Relaxed structures: I4/mmm In(101) on Fd-3m ZnAl2O4(111)

6 cells of In(101) on 2 of ZnAl2O4(111), with [1-3-1] along [1-10]; the film is strained by −0.5% and −1.1% in the plane and +1.5% along its normal. The learned potential PET-MAD placed the film on the substrate, for up to three pairs of terminations. DFT then relaxed up to 6 Å on each side of the interface, with the rest of the substrate held and the rest of the film rigid, and the same atoms of each slab alone.

The interface (32 Al, 30 In, 64 O and 16 Zn atoms), relaxed in r2SCAN+rVV10:
142
Lattice="-2.85 4.9364 0 -8.5501 -4.9364 0 0 0 44.8" pbc="T T F"
Al -5.715 3.277 6.909
Zn -5.801 -3.349 7.493
Zn -2.774 1.69 7.562
O -2.883 -0.165 7.758
O -7 2.537 7.776
O -4.432 2.521 7.765
O -7.229 -2.381 7.95
O -9.844 -2.392 7.981
O -8.526 -0.133 7.953
O -0.029 -0.017 8.041
O -5.674 0.014 8.052
Al -8.518 -3.272 8.875
Al -9.942 -0.804 8.875
Al -7.149 -0.836 8.862
Al -4.36 -0.798 9.021
Al -1.331 -0.769 9.038
Al -5.722 1.559 9.023
O -2.847 -1.644 9.845
O -8.536 -1.638 9.943
O -7.304 -4.216 10.103
O -5.671 -1.467 10.126
O -1.295 0.715 10.123
O -6.956 0.76 10.129
O -4.398 0.752 10.098
O -2.877 3.458 10.124
Zn -5.745 -3.315 10.729
Zn -2.809 1.67 10.769
Al -8.531 -4.925 11.306
Al -5.725 -0.014 11.327
Zn -8.555 -1.647 11.843
Zn -2.846 -1.642 11.861
O -8.55 -3.478 12.555
O -10.137 -0.729 12.555
O -6.963 -0.729 12.555
O -4.437 -0.729 12.555
O -1.263 -0.729 12.555
O -5.7 1.459 12.555
O -5.7 -3.291 12.688
O -2.85 1.645 12.688
Al -7.125 -4.114 13.653
Al -5.7 -1.646 13.653
Al -7.125 0.823 13.653
Al -4.275 0.823 13.653
Al -1.425 0.823 13.653
Al -2.85 3.291 13.653
O -5.7 0 14.618
O 0 0 14.618
O -6.963 -2.562 14.75
O -4.437 -2.562 14.75
O -8.55 0.187 14.75
O -2.85 0.187 14.75
O -4.113 2.375 14.75
O -1.587 2.375 14.75
Zn -8.55 -1.645 15.398
Zn -2.85 -1.646 15.398
Al -5.7 -3.291 15.98
Al -2.85 1.645 15.98
Zn -5.7 0 16.561
Zn 0 0 16.561
O -6.963 -4.02 17.209
O -5.7 -1.833 17.209
O -7.287 0.916 17.209
O -4.113 0.916 17.209
O -1.587 0.916 17.209
O -2.85 3.104 17.209
O -8.55 -1.645 17.342
O -2.85 -1.646 17.342
Al -7.125 -2.468 18.307
Al -4.275 -2.468 18.307
Al -8.55 0 18.307
Al -2.85 0 18.307
Al -4.275 2.468 18.307
Al -1.425 2.468 18.307
O -5.7 -3.291 19.272
O -2.85 1.645 19.272
O -8.55 -3.104 19.404
O -9.813 -0.916 19.404
O -7.287 -0.916 19.404
O -4.113 -0.916 19.404
O -1.587 -0.916 19.404
O -5.7 1.833 19.404
Zn -8.548 -4.935 20.041
Zn -5.701 -0.001 20.028
Al -8.554 -1.65 20.62
Al -2.841 -1.64 20.614
Zn -5.71 -3.297 21.198
Zn -2.833 1.656 21.208
O -9.799 -2.371 21.864
O -7.28 -2.371 21.861
O -4.118 -2.377 21.861
O -8.543 -0.186 21.858
O -2.847 -0.185 21.864
O -4.438 2.562 21.861
O -8.546 -4.931 21.997
O -5.695 0.002 22.004
Al -7.145 -0.835 22.92
Al -4.249 -0.83 22.926
Al -5.693 1.673 22.927
Al -8.546 -3.292 22.976
Al -9.974 -0.822 22.965
Al -4.261 4.118 22.974
O -8.533 -1.635 23.962
O -2.86 -1.647 23.962
O -10.066 0.766 24.006
O -1.3 0.751 24.027
O -2.845 3.41 23.996
O -5.694 -1.473 24.059
O -6.968 0.744 24.055
O -4.424 0.738 24.061
Zn -5.706 -3.29 24.799
Zn -2.825 1.643 24.765
Al -5.7 0.001 25.117
In -11.355 -0.023 25.662
In -8.513 -1.532 26.247
In -2.848 -1.541 26.27
In -8.196 1.479 27.421
In -3.102 2.068 27.385
In -5.447 -0.273 27.769
In -8.926 -3.799 28.43
In -9.228 -0.267 29.841
In -6.734 -2.008 29.873
In -3.36 0.105 29.953
In -6.42 1.781 29.971
In -3.539 3.39 29.989
In -7.388 -3.133 32.584
In -10.238 -1.487 32.584
In -4.538 -1.487 32.584
In -7.388 0.158 32.584
In -1.688 0.158 32.584
In -4.538 1.804 32.584
In -8.355 -4.783 35.261
In -5.505 -3.138 35.261
In -8.355 -1.492 35.261
In -2.655 -1.492 35.261
In -5.505 0.153 35.261
In -2.655 1.799 35.261
In -9.333 -3.136 37.99
In -6.483 -1.49 37.99
In -9.333 0.155 37.99
In -3.633 0.155 37.99
In -6.483 1.801 37.99
In -3.633 3.446 37.99

The slab of Fd-3m ZnAl2O4(111) alone (32 Al, 64 O and 16 Zn atoms), relaxed in r2SCAN+rVV10:
112
Lattice="-2.85 4.9364 0 -8.5501 -4.9364 0 0 0 32" pbc="T T F"
Al -5.715 3.277 6.93
Zn -5.801 -3.349 7.514
Zn -2.774 1.69 7.583
O -2.883 -0.165 7.779
O -7 2.537 7.797
O -4.432 2.521 7.786
O -9.844 -2.392 8.002
O -7.229 -2.381 7.971
O -8.526 -0.133 7.974
O -5.674 0.014 8.073
O -0.029 -0.017 8.062
Al -8.518 -3.272 8.896
Al -9.942 -0.804 8.896
Al -7.149 -0.836 8.883
Al -4.36 -0.798 9.042
Al -5.722 1.559 9.043
Al -1.331 -0.769 9.059
O -2.847 -1.644 9.865
O -8.536 -1.638 9.963
O -7.304 -4.216 10.124
O -5.671 -1.467 10.147
O -1.295 0.715 10.144
O -6.956 0.76 10.149
O -4.398 0.752 10.119
O -2.877 3.458 10.145
Zn -5.745 -3.315 10.75
Zn -2.809 1.67 10.79
Al -8.531 -4.925 11.326
Al -5.725 -0.014 11.347
Zn -8.555 -1.647 11.864
Zn -2.846 -1.642 11.881
O -8.55 -3.478 12.576
O -10.137 -0.729 12.576
O -6.963 -0.729 12.576
O -4.437 -0.729 12.576
O -1.263 -0.729 12.576
O -5.7 1.459 12.576
O -5.7 -3.291 12.708
O -2.85 1.645 12.708
Al -7.125 -4.114 13.673
Al -5.7 -1.646 13.673
Al -7.125 0.823 13.673
Al -4.275 0.823 13.673
Al -1.425 0.823 13.673
Al -2.85 3.291 13.673
O -5.7 0 14.639
O 0 0 14.639
O -6.963 -2.562 14.771
O -4.437 -2.562 14.771
O -8.55 0.187 14.771
O -2.85 0.187 14.771
O -4.113 2.375 14.771
O -1.587 2.375 14.771
Zn -8.55 -1.645 15.419
Zn -2.85 -1.646 15.419
Al -5.7 -3.291 16
Al -2.85 1.645 16
Zn -5.7 0 16.582
Zn 0 0 16.582
O -6.963 -4.02 17.23
O -5.7 -1.833 17.23
O -7.287 0.916 17.23
O -4.113 0.916 17.23
O -1.587 0.916 17.23
O -2.85 3.104 17.23
O -8.55 -1.645 17.362
O -2.85 -1.646 17.362
Al -7.125 -2.468 18.328
Al -4.275 -2.468 18.328
Al -8.55 0 18.328
Al -2.85 0 18.328
Al -4.275 2.468 18.328
Al -1.425 2.468 18.328
O -5.7 -3.291 19.293
O -2.85 1.645 19.293
O -8.55 -3.104 19.425
O -9.813 -0.916 19.425
O -7.287 -0.916 19.425
O -4.113 -0.916 19.425
O -1.587 -0.916 19.425
O -5.7 1.833 19.425
Zn -8.546 -4.934 20.117
Zn -5.705 -0.003 20.096
Al -2.823 -1.63 20.638
Al -8.574 -1.659 20.659
Zn -5.742 -3.315 21.197
Zn -2.802 1.673 21.233
O -9.793 -2.363 21.884
O -7.258 -2.365 21.865
O -4.153 -2.397 21.896
O -8.528 -0.167 21.865
O -2.875 -0.181 21.857
O -4.444 2.537 21.857
O -0.011 -0.007 22.03
O -5.706 -0.003 22.177
Al -7.233 -0.885 22.925
Al -4.174 -0.851 22.952
Al -5.674 1.748 22.951
Al -8.579 -3.311 23.093
Al -10.007 -0.838 23.093
Al -1.396 -0.806 23.102
O -2.87 -1.657 23.942
O -7.267 -4.196 24.003
O -8.513 -1.624 23.956
O -1.321 0.736 24.027
O -2.873 3.424 24.027
O -4.374 0.766 24.215
O -5.652 -1.504 24.266
O -6.978 0.794 24.266
Zn -5.803 -3.35 24.448
Zn -2.718 1.722 24.501
Al -5.673 0.016 24.985

The strained slab of I4/mmm In(101) alone (30 In atoms), relaxed in r2SCAN+rVV10:
30
Lattice="-2.85 4.9364 0 -8.5501 -4.9364 0 0 0 24" pbc="T T F"
In -8.136 -1.648 6.567
In -10.986 -0.003 6.568
In -5.286 -0.003 6.567
In -8.136 1.643 6.567
In -2.436 1.643 6.567
In -5.286 3.288 6.567
In -9.084 -3.324 9.329
In -6.234 -1.679 9.329
In -9.084 -0.033 9.329
In -3.384 -0.033 9.329
In -6.234 1.612 9.329
In -3.384 3.258 9.329
In -7.226 -3.271 11.981
In -10.075 -1.626 11.981
In -4.375 -1.626 11.981
In -7.226 0.019 11.981
In -1.525 0.02 11.981
In -4.375 1.665 11.981
In -8.192 -1.631 14.657
In -11.042 0.015 14.657
In -5.342 0.015 14.657
In -8.192 1.66 14.657
In -2.492 1.66 14.657
In -5.342 3.306 14.657
In -9.17 -3.274 17.386
In -6.32 -1.629 17.386
In -9.17 0.017 17.386
In -3.47 0.017 17.386
In -6.32 1.662 17.386
In -3.47 3.308 17.386
